Relaxed structures: I4/mmm WSi2(110) on P63/mcm Hf5Si3(0001)

3 cells of WSi2(110) on 1 of Hf5Si3(0001), with [3-3-1] along [11-20]; the film is strained by +0.7% and +0.0% in the plane and +0.0% along its normal. The learned potential PET-MAD placed the film on the substrate, for up to three pairs of terminations. DFT then relaxed up to 6 Å on each side of the interface, with the rest of the substrate held and the rest of the film rigid, and the same atoms of each slab alone.

The interface (25 Hf, 51 Si and 18 W atoms), relaxed in r2SCAN+rVV10:
94
Lattice="7.8458 0 0 -3.9229 6.7946 0 0 0 40.32" pbc="T T F"
Hf 3.925 2.274 7.207
Hf -0.007 4.535 7.206
Si 3.112 0.004 8.522
Si -1.552 2.695 8.527
Si 2.367 4.103 8.526
Hf 5.887 0.003 8.742
Hf 0.982 1.697 8.74
Hf -2.944 5.105 8.74
Hf 3.925 2.264 9.928
Hf -0.001 4.53 9.928
Hf 1.988 0 11.34
Si 4.784 -0.001 11.347
Hf 6.851 1.722 11.34
Si 1.532 2.652 11.344
Si -2.39 4.141 11.347
Hf 2.928 5.07 11.34
Hf 3.923 2.265 12.702
Hf 0 4.53 12.702
Si 3.064 0 14.066
Hf 5.865 0 14.066
Hf 0.991 1.716 14.066
Si -1.532 2.654 14.066
Si 2.391 4.141 14.066
Hf -2.932 5.079 14.066
Hf 3.938 2.24 15.47
Hf -0.028 4.531 15.47
Si 1.521 2.634 16.74
Hf 6.851 1.652 16.754
Hf -1.994 6.758 16.754
Si 5.451 4.077 16.852
Hf 2.928 5.07 16.873
Si 0.806 6.759 16.853
Hf 3.819 2.25 18.313
Hf 0.041 4.431 18.313
Hf 0.922 1.594 19.302
Si 6.231 2.603 19.299
Si -0.859 6.696 19.298
Hf 4.859 5.059 19.524
Hf 1.955 6.736 19.525
Si 2.348 4.065 19.616
Si 0.24 0.407 21.634
Si 1.582 2.73 21.721
Si 4.203 2.812 21.714
Si 0.343 5.041 21.715
W 2.908 0.456 21.781
W -1.05 2.741 21.781
Si 5.472 0.51 22.022
Si -2.286 4.989 22.021
W 2.883 4.983 21.954
W 0.935 1.609 24.059
Si 3.549 1.621 24.057
Si 6.182 1.638 24.095
Si -0.362 3.879 24.058
Si 2.236 3.862 24.087
W 4.867 3.876 24.124
W 0.932 6.148 24.125
Si -1.663 6.168 24.095
Si 3.561 6.158 24.095
Si 1.585 2.735 26.341
Si 0.288 0.488 26.356
W 2.898 0.486 26.353
Si 5.512 0.473 26.358
W -1.019 2.747 26.353
Si 4.205 2.745 26.373
Si -2.337 5.004 26.358
Si 0.284 5.009 26.373
W 2.897 5.006 26.354
W 0.936 1.61 28.62
Si 3.547 1.6 28.619
Si 6.174 1.621 28.622
Si -0.376 3.865 28.619
Si 2.251 3.886 28.622
W 4.859 3.875 28.62
W 0.936 6.14 28.62
Si 3.547 6.13 28.619
Si -1.672 6.151 28.622
W 2.898 0.48 30.822
W -1.024 2.745 30.822
W 2.898 5.01 30.822
Si 0.285 0.481 30.895
Si 5.513 0.478 30.893
Si 1.59 2.743 30.893
Si 4.208 2.746 30.895
Si -2.333 5.008 30.893
Si 0.285 5.011 30.895
W 0.941 1.612 33.012
W 4.864 3.877 33.012
W 0.941 6.142 33.012
Si 3.54 1.588 33.166
Si 6.185 1.637 33.174
Si -0.383 3.853 33.166
Si 2.262 3.901 33.174
Si 3.54 6.118 33.166
Si -1.661 6.166 33.174

The strained slab of I4/mmm WSi2(110) alone (36 Si and 18 W atoms), relaxed in r2SCAN+rVV10:
54
Lattice="7.8458 0 0 -3.9229 6.7946 0 0 0 25.6" pbc="T T F"
Si 0.262 0.436 7.101
Si 5.465 0.389 7.101
Si 1.542 2.653 7.101
Si 4.185 2.701 7.101
Si -2.38 4.918 7.101
Si 0.262 4.966 7.101
W 2.864 0.412 7.245
W -1.059 2.677 7.245
W 2.864 4.942 7.245
W 0.903 1.545 9.422
Si 3.513 1.537 9.373
Si 6.138 1.554 9.373
Si -0.41 3.801 9.373
Si 2.215 3.818 9.373
W 4.826 3.81 9.422
Si -1.708 6.083 9.373
W 0.903 6.075 9.422
Si 3.513 6.066 9.373
Si 0.251 0.416 11.657
W 2.865 0.413 11.666
Si 5.478 0.411 11.657
W -1.058 2.678 11.666
Si 1.556 2.675 11.657
Si 4.174 2.681 11.657
Si -2.367 4.94 11.657
Si 0.251 4.945 11.657
W 2.865 4.943 11.666
W 0.903 1.546 13.923
Si 3.515 1.536 13.922
Si 6.141 1.557 13.924
Si -0.408 3.801 13.922
Si 2.218 3.821 13.924
W 4.826 3.811 13.923
Si -1.705 6.086 13.924
W 0.903 6.075 13.923
Si 3.515 6.065 13.922
W 2.866 0.415 16.124
W -1.057 2.68 16.124
W 2.866 4.945 16.124
Si 0.252 0.417 16.197
Si 5.48 0.414 16.196
Si 1.557 2.679 16.196
Si 4.175 2.681 16.197
Si -2.365 4.943 16.196
Si 0.252 4.946 16.197
W 0.908 1.547 18.315
W 4.831 3.812 18.315
W 0.908 6.077 18.315
Si 3.507 1.524 18.469
Si 6.152 1.572 18.477
Si -0.416 3.788 18.469
Si 2.229 3.837 18.477
Si -1.694 6.102 18.477
Si 3.507 6.053 18.469

The interface (25 Hf, 51 Si and 18 W atoms), relaxed in r2SCAN+rVV10:
94
Lattice="7.8458 0 0 -3.9229 6.7946 0 0 0 38.4" pbc="T T F"
Si 3.053 0.001 6.573
Hf 5.935 0.001 6.643
Hf 0.961 1.66 6.639
Si -1.523 2.64 6.57
Si 2.4 4.156 6.572
Hf -2.965 5.14 6.641
Hf 3.923 2.266 7.693
Hf -0.003 4.529 7.692
Si 4.772 0 9.207
Si 1.536 2.66 9.207
Si -2.386 4.133 9.209
Hf 1.981 0.001 9.261
Hf 6.853 1.718 9.262
Hf 2.929 5.074 9.262
Hf 3.923 2.264 10.566
Hf -0.001 4.529 10.565
Si 3.064 0 11.952
Hf 5.865 0 11.952
Hf 0.991 1.716 11.952
Si -1.532 2.654 11.952
Si 2.391 4.141 11.952
Hf -2.932 5.079 11.952
Hf 3.923 2.265 13.316
Hf 0 4.53 13.316
Hf 6.864 1.698 14.627
Hf -1.962 6.793 14.627
Si 4.777 0 14.714
Si 1.534 2.658 14.709
Si -2.389 4.137 14.714
Hf 2.942 5.097 14.65
Hf 3.912 2.264 16.026
Hf 0.005 4.521 16.026
Si 6.28 2.689 17.354
Si 2.356 4.081 17.414
Si -0.813 6.783 17.355
Hf 0.928 1.61 17.519
Hf 4.843 5.171 17.533
Hf 2.056 6.781 17.531
Hf 3.917 2.241 18.662
Hf -0.018 4.515 18.662
Si 0.051 0.097 19.83
Si 1.376 2.393 20.239
Si 5.247 0.098 20.283
Si -2.548 4.599 20.288
W 2.659 0.134 20.42
W -1.223 2.376 20.418
W 2.708 4.701 20.412
Si 3.968 2.373 20.975
Si 0.058 4.632 20.975
Si 3.372 5.852 22.622
W 0.762 1.332 22.728
Si 6.021 1.285 22.672
Si 2.066 3.59 22.707
Si -1.908 5.863 22.673
W 4.704 3.618 22.806
W 0.772 5.889 22.807
Si 3.311 1.236 22.86
Si -0.594 3.491 22.86
Si 0.095 0.176 25
W 2.703 0.159 25.027
W -1.224 2.425 25.027
Si 1.392 2.423 24.999
Si 4.02 2.449 25.037
Si 0.101 4.712 25.036
W 2.709 4.704 24.993
Si 5.336 0.171 25.06
Si -2.53 4.712 25.06
W 0.745 1.303 27.287
Si 3.357 1.293 27.286
Si 5.983 1.314 27.288
Si -0.566 3.558 27.286
Si 2.06 3.579 27.288
W 4.668 3.568 27.287
Si -1.863 5.844 27.288
W 0.745 5.833 27.287
Si 3.357 5.823 27.286
W 2.708 0.172 29.488
W -1.215 2.437 29.488
W 2.708 4.702 29.488
Si 0.094 0.174 29.561
Si 5.323 0.171 29.56
Si 1.4 2.436 29.56
Si 4.017 2.439 29.561
Si -2.523 4.701 29.56
Si 0.094 4.704 29.561
W 0.751 1.305 31.679
W 4.674 3.57 31.679
W 0.751 5.835 31.679
Si 3.349 1.281 31.833
Si 5.994 1.329 31.841
Si -0.574 3.546 31.833
Si 2.071 3.594 31.841
Si 3.349 5.811 31.833
Si -1.852 5.859 31.841

The interface (25 Hf, 51 Si and 18 W atoms), relaxed in r2SCAN+rVV10:
94
Lattice="7.8458 0 0 -3.9229 6.7946 0 0 0 40.32" pbc="T T F"
Hf 3.921 2.276 7.033
Si 3.115 0.045 8.329
Si 6.253 2.673 8.333
Si 2.405 4.081 8.339
Hf 5.927 0.002 8.528
Hf 0.963 1.666 8.526
Hf -2.965 5.138 8.528
Hf -0.004 4.531 9.538
Hf 3.924 2.264 9.745
Hf 1.989 0.004 11.096
Hf 6.845 1.721 11.095
Si 1.515 2.664 11.09
Si -2.373 4.148 11.09
Hf 2.929 5.066 11.094
Si 0.856 6.774 11.091
Hf -0.002 4.529 12.436
Hf 3.922 2.263 12.456
Si 3.064 0 13.821
Hf 5.865 0 13.821
Hf 0.991 1.716 13.821
Si -1.532 2.654 13.821
Si 2.391 4.141 13.821
Hf -2.932 5.079 13.821
Hf 3.925 2.258 15.171
Hf -0.007 4.529 15.204
Hf 6.852 1.694 16.52
Si 1.513 2.658 16.538
Hf 2.948 5.093 16.543
Hf -1.96 6.788 16.52
Si -2.374 4.14 16.569
Si 0.856 6.768 16.568
Hf 3.901 2.256 17.825
Hf 0.021 4.515 18.033
Hf 0.947 1.587 19.236
Si -1.538 2.7 19.191
Si -0.799 6.743 19.231
Si 2.305 4.088 19.332
Hf 4.867 5.123 19.331
Hf 2.037 6.786 19.343
Hf 3.921 2.251 20.376
Si 0.07 0.153 21.548
Si 1.33 2.48 21.832
W -1.246 2.461 21.906
Si 0.092 4.747 21.939
W 2.66 0.158 21.975
Si 5.278 0.216 21.994
Si -2.563 4.663 22.014
W 2.688 4.745 21.983
Si 3.828 2.471 22.627
W 0.742 1.368 24.223
Si 6.009 1.357 24.2
Si -0.562 3.612 24.209
Si 2.015 3.644 24.237
Si -1.89 5.882 24.219
W 0.744 5.887 24.233
Si 3.358 5.908 24.192
Si 3.299 1.226 24.424
W 4.71 3.683 24.37
Si 0.083 0.226 26.521
Si 5.324 0.202 26.527
W -1.22 2.478 26.509
Si 1.377 2.47 26.508
Si 0.093 4.745 26.531
W 2.699 4.746 26.504
W 2.695 0.202 26.553
Si 4.015 2.489 26.571
Si -2.527 4.756 26.585
W 0.738 1.345 28.796
Si 3.35 1.335 28.795
Si 5.976 1.356 28.797
Si -0.573 3.6 28.795
Si 2.053 3.621 28.797
W 4.661 3.61 28.796
Si -1.87 5.886 28.797
W 0.738 5.875 28.796
Si 3.35 5.865 28.795
W 2.701 0.215 30.997
W -1.222 2.479 30.997
W 2.701 4.744 30.997
Si 0.087 0.216 31.07
Si 5.315 0.213 31.069
Si 1.393 2.478 31.069
Si 4.01 2.481 31.07
Si -2.53 4.743 31.069
Si 0.087 4.746 31.07
W 0.744 1.347 33.188
W 4.666 3.612 33.188
W 0.743 5.877 33.188
Si 3.342 1.323 33.342
Si 5.987 1.371 33.35
Si -0.581 3.588 33.342
Si 2.064 3.636 33.35
Si -1.859 5.901 33.35
Si 3.342 5.853 33.342
